Relaxed surfaces of BiSbS3 (Pnma)

Miller indices refer to the conventional cell with roughly a = 11.3 Å, b = 3.9 Å, c = 11.1 Å. A slab's termination, or an adsorbate's site, needn't be the most stable one. Unless it was free, the lattice is the bulk crystal's, which may come from another functional.

A (013) slab (16 Bi, 48 S and 16 Sb atoms), relaxed in r2SCAN+rVV10 with the first 40 atoms held:
80
Lattice="11.3302 0 0 0 16.2228 0 0 0 23.863" pbc="T T F"
Bi 0.094 2.283 9.929
Bi 5.571 10.394 9.929
S 8.009 2.123 10.099
S 8.986 10.234 10.099
Sb 7.385 4.696 10.237
Sb 9.61 12.808 10.237
S 6.231 7.386 10.251
S 10.764 15.498 10.251
S 1.388 4.549 10.392
S 4.277 12.661 10.392
S 9.942 6.896 10.771
S 7.053 15.007 10.771
S 5.099 4.059 10.913
Sb 3.945 6.749 10.927
S 0.566 12.17 10.913
Sb 1.72 14.86 10.927
S 2.344 1.211 11.065
S 3.321 9.322 11.065
Bi 5.76 1.051 11.235
Bi 11.236 9.162 11.235
Bi 0.094 5.144 12.628
Bi 5.571 13.255 12.628
S 8.009 4.984 12.798
S 8.986 13.095 12.798
Sb 7.385 7.558 12.936
Sb 9.61 15.669 12.936
S 10.764 2.136 12.95
S 6.231 10.248 12.95
S 1.388 7.411 13.092
S 4.277 15.522 13.092
S 7.053 1.645 13.471
S 9.942 9.757 13.471
Sb 1.72 1.499 13.626
S 5.099 6.92 13.612
Sb 3.945 9.61 13.626
S 0.566 15.031 13.612
S 2.344 4.072 13.764
S 3.321 12.184 13.764
Bi 5.76 3.912 13.934
Bi 11.236 12.024 13.934
S 8.838 7.483 7.452
S 8.157 15.595 7.452
S 1.01 1.697 7.63
Sb 7.474 1.72 7.645
S 6.212 4.524 7.623
Bi 5.617 7.403 7.632
S 4.655 9.809 7.63
Sb 9.522 9.831 7.645
S 10.783 12.635 7.623
Bi 0.048 15.514 7.632
S 5.113 1.228 8.206
S 0.552 9.34 8.206
S 9.729 4.041 8.401
S 7.266 12.152 8.401
Sb 4.174 3.64 8.542
Bi 10.979 6.172 8.518
S 3.318 6.487 8.508
Sb 1.491 11.752 8.542
Bi 6.016 14.283 8.518
S 2.347 14.598 8.508
Bi 5.314 0.023 15.345
Sb 9.839 2.554 15.321
Bi 0.351 8.134 15.345
Sb 7.156 10.666 15.321
S 8.012 7.82 15.355
S 8.983 15.931 15.355
S 4.064 2.154 15.462
S 1.601 10.266 15.462
S 10.778 4.966 15.657
S 6.218 13.078 15.657
S 0.547 1.671 16.24
Sb 1.808 4.475 16.218
S 6.676 4.497 16.233
Bi 5.713 6.903 16.231
S 5.118 9.782 16.24
Sb 3.857 12.587 16.218
S 10.32 12.609 16.233
Bi 11.282 15.015 16.231
S 2.492 6.823 16.411
S 3.173 14.934 16.411

A (112) slab (16 Bi, 48 S and 16 Sb atoms), relaxed in r2SCAN+rVV10 with the first 34 atoms held:
80
Lattice="11.9936 0 0 -2.5801 13.385 0 0 0 27.2935" pbc="T T F"
S 3.115 2.884 11.337
S 3.374 6.402 11.599
Bi 5.777 11.351 11.801
Bi 1.248 4.693 11.853
S -0.021 7.516 11.942
S 6.621 4.154 11.952
Sb 2.139 8.705 12.049
Sb -1.756 9.864 12.153
S 8.336 1.03 12.251
S 0.404 11.053 12.261
Bi 1.715 0.491 12.35
Bi 6.6 7.218 12.402
S 9.003 12.167 12.604
S -0.152 2.3 12.866
Sb 8.78 3.798 13.092
S 4.941 0.919 13.411
S 7.177 9.498 13.623
S 3.91 11.134 13.67
S 8.725 6.328 13.882
Sb 4.886 3.449 14.202
S 1.825 4.947 14.427
S 2.084 8.465 14.69
Bi 7.067 0.03 14.892
Bi -0.042 6.757 14.943
S 5.331 6.218 15.043
S -1.311 9.579 15.032
Sb 0.849 10.768 15.14
Sb 8.948 11.927 15.244
S 7.046 3.093 15.341
Bi 0.425 2.554 15.441
S -0.886 13.116 15.352
Bi 5.31 9.281 15.492
S 10.293 0.845 15.694
S 10.552 4.363 15.957
S 4.939 10.067 7.238
S 6.45 6.811 7.685
Sb 4.909 12.324 8.026
S 4.441 0.708 8.549
S 4.665 4.291 8.61
Bi 6.947 9.082 8.663
Bi 2.7 2.497 8.823
S 7.825 2.052 8.896
S 1.246 5.459 8.909
Sb 3.546 6.45 9.005
S 1.678 9.002 9.202
S 7.023 12.312 9.241
Sb -0.258 7.602 9.369
Bi 7.582 5.061 9.466
S -1.731 10.056 9.643
Bi 0.445 11.683 9.576
S 1.137 0.179 9.852
Sb 9.791 1.536 10.241
S 3.623 12.142 10.315
S 8.431 7.358 10.58
S 5.192 9.045 10.637
Sb 6.073 1.303 10.773
S 9.973 4.221 10.842
S 3.694 3.027 16.452
Sb 7.594 5.944 16.521
S 5.894 11.587 16.657
S 2.656 13.274 16.713
S 7.463 8.49 16.979
Sb 3.876 5.711 17.052
S 0.536 7.068 17.442
Bi -1.352 8.949 17.717
S 0.824 10.576 17.651
Bi 6.085 2.186 17.828
Sb -0.65 13.03 17.924
S 4.063 8.32 18.052
S 9.408 11.63 18.091
Sb 10.12 0.797 18.289
S 0.427 1.788 18.384
S 5.841 5.195 18.397
Bi 10.966 4.75 18.471
Bi 4.14 11.55 18.631
S 9.002 2.956 18.683
S 9.225 6.539 18.744
Sb 6.178 8.308 19.267
S 7.216 0.436 19.608
S 6.148 10.565 20.055
